Relaxed point defects in TaZr5Ni6 (Amm2)

Each is one defect in a periodic cell, named by the atoms that it adds and removes. Nearby atoms may have rearranged, and its site needn't be the most stable one. Unless it was free, the lattice is the bulk crystal's, which may come from another functional.

One Zr vacancy (Ni24Ta4Zr19), relaxed in r2SCAN:
47
Lattice="0 -9.7296 0 0 0 -9.9267 8.0406 4.8648 4.9633" pbc="T T T"
Zr 0.041 -6.537 -8.596
Zr 0.041 -3.199 -8.596
Zr 2.009 -8.146 -6.38
Zr 2.009 -4.868 -6.353
Zr 2.009 -1.59 -6.38
Ni 4.043 -0.003 -5.825
Ni 0.015 -6.502 -5.75
Ni 4.004 -6.502 -5.75
Ni 0.015 -3.234 -5.75
Ni 4.004 -3.234 -5.75
Ni 6.04 -0.003 -4.171
Ni 2.009 -6.313 -4.109
Ni 2.009 -3.423 -4.109
Ni 6.008 -3.306 -4.14
Ni 6.008 3.3 -4.14
Zr 0.105 -8.132 -3.568
Ta 4.048 -4.868 -3.622
Ta 7.952 -4.868 -3.58
Zr 0.105 -1.603 -3.568
Zr 3.914 -1.603 -3.568
Zr 3.914 1.597 -3.568
Ni 2.009 -0.003 -1.508
Zr 2.009 -6.566 -1.414
Zr 2.009 -3.17 -1.414
Zr 5.965 -3.224 -1.406
Zr 6.103 -0.003 -1.412
Zr 5.965 3.218 -1.406
Ni 0.029 -4.868 -0.912
Ni 3.99 -4.868 -0.912
Ni 8.016 -4.868 -0.862
Ni 0.035 -8.346 -0.786
Ni 0.035 -1.389 -0.786
Ni 3.984 -1.389 -0.786
Ni 3.984 1.383 -0.786
Ni 2.009 -8.395 0.837
Ni 2.009 -4.868 0.752
Ni 6.019 -4.868 0.792
Ni 6.052 -1.565 0.823
Ni 2.009 -1.341 0.837
Ni 6.052 1.559 0.823
Zr 3.978 -6.537 1.33
Zr 3.978 -3.199 1.33
Ta 8.012 -0.003 1.341
Ta 4.107 -0.003 1.383
Zr 5.957 -4.868 3.551
Zr 6.095 -1.647 3.557
Zr 6.095 1.641 3.557

One Ta vacancy (Ni24Ta3Zr20), relaxed in r2SCAN:
47
Lattice="0 -9.7296 0 0 0 -9.9267 8.0406 4.8648 4.9633" pbc="T T T"
Ni 0 0 -8.552
Zr 0 -6.56 -8.529
Zr 0 -3.169 -8.529
Zr 1.942 -8.126 -6.338
Zr 2.029 -4.864 -6.33
Zr 1.942 -1.602 -6.338
Ni 4.007 0 -5.835
Ni 4.009 -6.457 -5.712
Ni 0 -6.405 -5.716
Ni 0 -3.324 -5.716
Ni 4.009 -3.272 -5.712
Ni 2.012 0 -4.185
Ni 6.044 0 -4.15
Ni 2.007 -6.36 -4.085
Ni 6.031 -3.463 -4.09
Ni 2.007 -3.369 -4.085
Ni 6.031 3.463 -4.09
Zr 0 -8.087 -3.589
Ta 0 -4.864 -3.568
Ta 4.009 -4.864 -3.567
Zr 4.063 -1.67 -3.564
Zr 0 -1.642 -3.589
Zr 4.063 1.67 -3.564
Zr 2 -6.489 -1.367
Zr 6.099 -3.262 -1.374
Zr 2 -3.24 -1.367
Zr 2.01 0 -1.362
Zr 6.012 0 -1.367
Zr 6.099 3.262 -1.374
Ni 0 -4.864 -0.851
Ni 4.033 -4.864 -0.872
Ni 0 -8.177 -0.778
Ni 0 -1.552 -0.778
Ni 4.032 -1.592 -0.749
Ni 4.032 1.593 -0.749
Ni 1.997 -4.864 0.813
Ni 6.029 -4.864 0.778
Ni 2.01 -8.327 0.873
Ni 6.033 -1.495 0.878
Ni 2.01 -1.401 0.873
Ni 6.033 1.496 0.878
Zr 3.978 -6.535 1.4
Zr 3.978 -3.194 1.4
Ta 4.032 0 1.396
Zr 6.031 -4.864 3.602
Zr 6.04 -1.624 3.596
Zr 6.04 1.625 3.596

One Ni vacancy (Ni23Ta4Zr20), relaxed in r2SCAN:
47
Lattice="0 -9.7296 0 0 0 -9.9267 8.0406 4.8648 4.9633" pbc="T T T"
Ta 0 0 -8.686
Zr 0 -6.513 -8.541
Zr 0 -3.217 -8.541
Zr 1.945 -8.119 -6.335
Zr 2.045 -4.865 -6.331
Zr 1.945 -1.61 -6.335
Ni 4.006 0 -5.86
Ni 4.002 -6.482 -5.731
Ni 0 -6.389 -5.712
Ni 0 -3.341 -5.712
Ni 4.002 -3.248 -5.731
Ni 2.026 0 -4.174
Ni 6.032 0 -4.171
Ni 2.015 -6.352 -4.095
Ni 2.015 -3.377 -4.095
Ni 6.027 -3.401 -4.119
Ni 6.027 3.401 -4.119
Zr 0 -8.093 -3.604
Ta 0 -4.865 -3.589
Ta 4.023 -4.865 -3.581
Zr 4.05 -1.659 -3.588
Zr 0 -1.637 -3.604
Zr 4.05 1.659 -3.588
Zr 1.997 -6.484 -1.393
Zr 6.096 -3.254 -1.371
Zr 1.997 -3.245 -1.393
Zr 2.06 0 -1.404
Zr 5.996 0 -1.368
Zr 6.096 3.254 -1.371
Ni 0 -4.865 -0.869
Ni 4.035 -4.865 -0.897
Ni 0 -8.196 -0.8
Ni 4.038 -1.617 -0.767
Ni 0 -1.534 -0.8
Ni 4.038 1.617 -0.767
Ni 2.014 -8.266 0.844
Ni 2.009 -4.865 0.793
Ni 6.015 -4.865 0.789
Ni 2.014 -1.464 0.844
Ni 6.025 -1.488 0.869
Ni 6.025 1.488 0.869
Zr 3.991 -6.524 1.375
Zr 3.991 -3.205 1.375
Ta 4.017 0 1.382
Zr 5.981 -4.865 3.56
Zr 6.044 -1.619 3.57
Zr 6.044 1.619 3.57
